Relaxed structures: Fm-3m CaSe(100) on I-42d AgGaS2(101)

4 cells of CaSe(100) on 2 of AgGaS2(101), with [001] along [010]; the film is strained by −0.3% and −3.1% in the plane and +0.8% along its normal. The learned potential PET-MAD placed the film on the substrate, for up to three pairs of terminations. DFT then relaxed up to 6 Å on each side of the interface, with the rest of the substrate held and the rest of the film rigid, and the same atoms of each slab alone.

The interface (20 Ag, 28 Ca, 20 Ga, 40 S and 28 Se atoms), relaxed in r2SCAN+rVV10:
136
Lattice="5.7346 0 0 0 11.8003 0 0 0 57.6" pbc="T T F"
S 4.384 3.413 6.75
S 1.516 9.313 6.75
S 1.589 1.16 7.546
S 4.456 7.06 7.546
Ga 5.394 5.062 7.761
Ga 2.527 10.963 7.761
Ga 2.873 2.864 8.316
Ga 0.005 8.764 8.316
S 1.555 4.713 8.876
S 4.422 10.613 8.876
Ag 0.126 0.816 9.585
Ag 2.994 6.716 9.585
S 4.058 2.475 10.255
S 1.191 8.375 10.255
Ag 5.728 4.291 10.848
Ag 2.861 10.191 10.848
S 1.434 0.329 11.703
S 4.301 6.229 11.703
Ga 2.867 2.046 12.139
Ga 0 7.947 12.139
S 1.651 3.87 12.766
S 4.518 9.77 12.766
Ga 2.867 5.693 13.392
Ga 0 11.593 13.392
S 4.301 1.511 13.829
S 1.434 7.411 13.829
Ag 0 3.44 14.645
Ag 2.867 9.34 14.645
S 4.084 5.263 15.272
S 1.216 11.163 15.272
Ag 2.867 1.186 15.898
Ag 0 7.087 15.898
S 1.434 3.115 16.714
S 4.301 9.015 16.714
Ga 2.867 4.833 17.151
Ga 0 10.733 17.151
S 4.518 0.756 17.778
S 1.651 6.657 17.778
Ga 0 2.58 18.404
Ga 2.867 8.48 18.404
S 4.301 4.298 18.841
S 1.434 10.198 18.841
Ag 2.867 0.326 19.657
Ag 0 6.227 19.657
S 1.216 2.15 20.284
S 4.084 8.05 20.284
Ag 2.867 3.973 20.91
Ag 0 9.873 20.91
S 4.301 0.002 21.726
S 1.434 5.902 21.726
Ga 0 1.72 22.163
Ga 2.867 7.62 22.163
S 4.518 3.543 22.79
S 1.651 9.443 22.79
Ga 0 5.367 23.416
Ga 2.867 11.267 23.416
S 1.434 1.184 23.853
S 4.301 7.085 23.853
Ag 2.867 3.113 24.669
Ag 0 9.014 24.669
S 1.216 4.937 25.296
S 4.084 10.837 25.296
Ag 0.037 0.797 25.936
Ag 3.056 6.64 26.048
S 1.458 8.561 26.635
S 4.354 2.771 26.691
Ga 2.914 10.217 27.142
Ga 0.017 4.512 27.194
S 1.715 0.311 27.75
S 4.563 6.253 28.055
Ga 2.904 2.209 28.342
Ga 0.159 8.109 28.477
S 1.531 3.98 28.839
S 4.354 9.793 28.841
Ag 5.542 0.197 29.257
Ag 2.945 5.911 30.065
S 1.511 8.009 30.215
S 3.744 1.575 30.291
Ag 2.199 10.475 30.395
Ag 0.122 2.91 30.488
Se 2.671 5.342 32.744
Ca 2.732 2.421 32.871
Ca 2.445 8.302 32.903
Se 2.508 11.257 32.921
Ca 5.517 5.494 32.974
Ca 5.389 11.255 33.001
Se 5.623 2.492 33.072
Se 5.295 8.378 33.098
Se 2.645 2.437 35.897
Ca 2.62 5.389 35.898
Se 5.486 5.395 35.908
Se 2.541 8.323 35.936
Ca 5.412 8.354 35.95
Ca 2.565 11.271 35.93
Se 5.433 11.32 35.926
Ca 5.509 2.459 35.968
Ca 2.592 2.444 38.895
Se 5.46 2.444 38.895
Se 2.592 5.394 38.895
Ca 5.46 5.394 38.895
Ca 2.592 8.344 38.895
Se 5.46 8.344 38.895
Se 2.592 11.294 38.895
Ca 5.46 11.294 38.895
Se 2.592 2.444 41.879
Ca 5.46 2.444 41.879
Ca 2.592 5.394 41.879
Se 5.46 5.394 41.879
Se 2.592 8.344 41.879
Ca 5.46 8.344 41.879
Ca 2.592 11.294 41.879
Se 5.46 11.294 41.879
Ca 2.592 2.444 44.862
Se 5.46 2.444 44.862
Se 2.592 5.394 44.862
Ca 5.46 5.394 44.862
Ca 2.592 8.344 44.862
Se 5.46 8.344 44.862
Se 2.592 11.294 44.862
Ca 5.46 11.294 44.862
Se 2.595 2.446 47.816
Se 5.462 5.396 47.816
Se 2.595 8.346 47.816
Se 5.462 11.296 47.816
Ca 5.464 2.448 47.854
Ca 2.596 5.398 47.854
Ca 5.464 8.348 47.854
Ca 2.596 11.298 47.854
Ca 2.595 2.447 50.727
Ca 5.463 5.397 50.727
Ca 2.595 8.347 50.727
Ca 5.463 11.297 50.727
Se 5.463 2.447 50.848
Se 2.596 5.397 50.848
Se 5.463 8.347 50.848
Se 2.596 11.297 50.848

The strained slab of Fm-3m CaSe(100) alone (28 Ca and 28 Se atoms), relaxed in r2SCAN+rVV10:
56
Lattice="5.7346 0 0 0 11.8003 0 0 0 32" pbc="T T F"
Se 5.464 2.447 7.033
Se 2.596 5.396 7.033
Se 5.463 8.347 7.034
Se 2.596 11.297 7.034
Ca 2.596 2.445 7.154
Ca 5.463 5.396 7.154
Ca 2.596 8.345 7.153
Ca 5.463 11.297 7.154
Ca 5.463 2.445 10.021
Ca 2.596 5.394 10.021
Ca 5.462 8.345 10.019
Ca 2.595 11.294 10.02
Se 2.596 2.444 10.063
Se 5.463 5.395 10.063
Se 2.594 8.345 10.063
Se 5.462 11.296 10.062
Ca 2.595 2.444 13.014
Se 5.462 2.444 13.014
Se 2.595 5.394 13.014
Ca 5.462 5.394 13.014
Ca 2.595 8.344 13.014
Se 5.462 8.344 13.014
Se 2.595 11.294 13.014
Ca 5.462 11.294 13.014
Se 2.595 2.444 15.998
Ca 5.462 2.444 15.998
Ca 2.595 5.394 15.998
Se 5.462 5.394 15.998
Se 2.595 8.344 15.998
Ca 5.462 8.344 15.998
Ca 2.595 11.294 15.998
Se 5.462 11.294 15.998
Ca 2.595 2.444 18.981
Se 5.462 2.444 18.981
Se 2.595 5.394 18.981
Ca 5.462 5.394 18.981
Ca 2.595 8.344 18.981
Se 5.462 8.344 18.981
Se 2.595 11.294 18.981
Ca 5.462 11.294 18.981
Se 2.597 2.446 21.935
Se 5.465 5.396 21.935
Se 2.597 8.346 21.935
Se 5.465 11.296 21.935
Ca 5.466 2.448 21.974
Ca 2.599 5.398 21.974
Ca 5.466 8.348 21.974
Ca 2.599 11.298 21.974
Ca 2.598 2.447 24.846
Ca 5.465 5.397 24.846
Ca 2.598 8.347 24.846
Ca 5.465 11.297 24.846
Se 5.466 2.447 24.967
Se 2.598 5.397 24.967
Se 5.466 8.347 24.967
Se 2.598 11.297 24.967

The interface (20 Ag, 28 Ca, 20 Ga, 40 S and 28 Se atoms), relaxed in r2SCAN+rVV10:
136
Lattice="5.7346 0 0 0 11.8003 0 0 0 57.6" pbc="T T F"
S 0.87 5.686 6.704
S 3.737 11.586 6.704
Ag 2.686 4.28 7.164
Ag 5.554 10.181 7.164
Ag 5.454 1.109 7.948
Ag 2.586 7.009 7.948
S 4.417 3.369 8.478
S 1.55 9.27 8.478
Ga 0.081 5.209 8.742
Ga 2.948 11.109 8.742
S 1.679 1.091 9.469
S 4.546 6.991 9.469
Ga 2.863 2.936 10.121
Ga 5.731 8.836 10.121
S 1.426 4.65 10.538
S 4.293 10.55 10.538
Ag 0.019 0.664 11.343
Ag 2.886 6.564 11.343
S 4.084 2.476 11.986
S 1.216 8.376 11.986
Ag 0 4.3 12.612
Ag 2.867 10.2 12.612
S 1.434 0.329 13.428
S 4.301 6.229 13.428
Ga 2.867 2.046 13.865
Ga 0 7.947 13.865
S 1.651 3.87 14.491
S 4.518 9.77 14.491
Ga 2.867 5.693 15.118
Ga 0 11.593 15.118
S 4.301 1.511 15.555
S 1.434 7.411 15.555
Ag 0 3.44 16.371
Ag 2.867 9.34 16.371
S 4.084 5.263 16.997
S 1.216 11.163 16.997
Ag 2.867 1.186 17.624
Ag 0 7.087 17.624
S 1.434 3.115 18.44
S 4.301 9.015 18.44
Ga 2.867 4.833 18.877
Ga 0 10.733 18.877
S 4.518 0.756 19.503
S 1.651 6.657 19.503
Ga 0 2.58 20.13
Ga 2.867 8.48 20.13
S 4.301 4.298 20.567
S 1.434 10.198 20.567
Ag 2.867 0.326 21.383
Ag 0 6.227 21.383
S 1.216 2.15 22.009
S 4.084 8.05 22.009
Ag 2.867 3.973 22.636
Ag 0 9.873 22.636
S 4.301 0.002 23.452
S 1.434 5.902 23.452
Ga 0 1.72 23.889
Ga 2.867 7.62 23.889
S 4.518 3.543 24.515
S 1.651 9.443 24.515
Ga 0 5.367 25.142
Ga 2.867 11.267 25.142
S 1.415 1.159 25.611
S 4.354 7.127 25.553
Ag 2.972 3.018 26.496
Ag 0.051 9.062 26.487
S 1.152 4.796 26.991
S 4.136 10.918 26.987
Ag 2.959 6.388 27.517
Ag 0.248 0.79 27.892
S 1.741 8.541 28.315
S 4.32 2.637 28.596
Ga 5.655 4.473 28.887
Ga 2.978 10.443 28.908
Ga 5.501 8.19 29.251
S 4.431 6.274 29.555
S 1.755 0.277 29.873
Ga 2.782 2.302 30.271
S 4.7 9.932 30.289
S 1.364 4.032 30.522
Se 3.09 2.498 32.732
Ca 2.74 5.648 32.892
Ca 0.16 2.729 32.989
Se 2.663 8.502 33.007
Ca 2.797 11.358 32.986
Se 5.595 5.669 33.11
Ca 5.544 8.614 33.106
Se 5.687 11.582 33.115
Se 5.714 2.665 35.934
Se 2.777 5.544 35.934
Ca 2.847 2.629 36.044
Ca 5.645 5.617 35.983
Ca 2.752 8.523 35.97
Se 5.62 8.564 36.021
Se 2.801 11.508 35.967
Ca 5.669 11.508 35.99
Se 2.794 2.645 38.951
Ca 5.662 2.645 38.951
Ca 2.794 5.595 38.951
Se 5.662 5.595 38.951
Se 2.794 8.545 38.951
Ca 5.662 8.545 38.951
Ca 2.794 11.495 38.951
Se 5.662 11.495 38.951
Ca 2.794 2.645 41.934
Se 5.662 2.645 41.934
Se 2.794 5.595 41.934
Ca 5.662 5.595 41.934
Ca 2.794 8.545 41.934
Se 5.662 8.545 41.934
Se 2.794 11.495 41.934
Ca 5.662 11.495 41.934
Se 2.794 2.645 44.918
Ca 5.662 2.645 44.918
Ca 2.794 5.595 44.918
Se 5.662 5.595 44.918
Se 2.794 8.545 44.918
Ca 5.662 8.545 44.918
Ca 2.794 11.495 44.918
Se 5.662 11.495 44.918
Ca 2.798 2.649 47.91
Se 5.664 2.647 47.871
Se 2.797 5.597 47.871
Ca 5.666 5.599 47.91
Ca 2.798 8.549 47.91
Se 5.664 8.547 47.871
Se 2.797 11.497 47.871
Ca 5.666 11.499 47.91
Ca 5.665 2.648 50.783
Ca 2.797 5.598 50.783
Ca 5.665 8.549 50.783
Ca 2.797 11.499 50.783
Se 2.798 2.649 50.904
Se 5.665 5.599 50.904
Se 2.798 8.549 50.904
Se 5.665 11.499 50.904
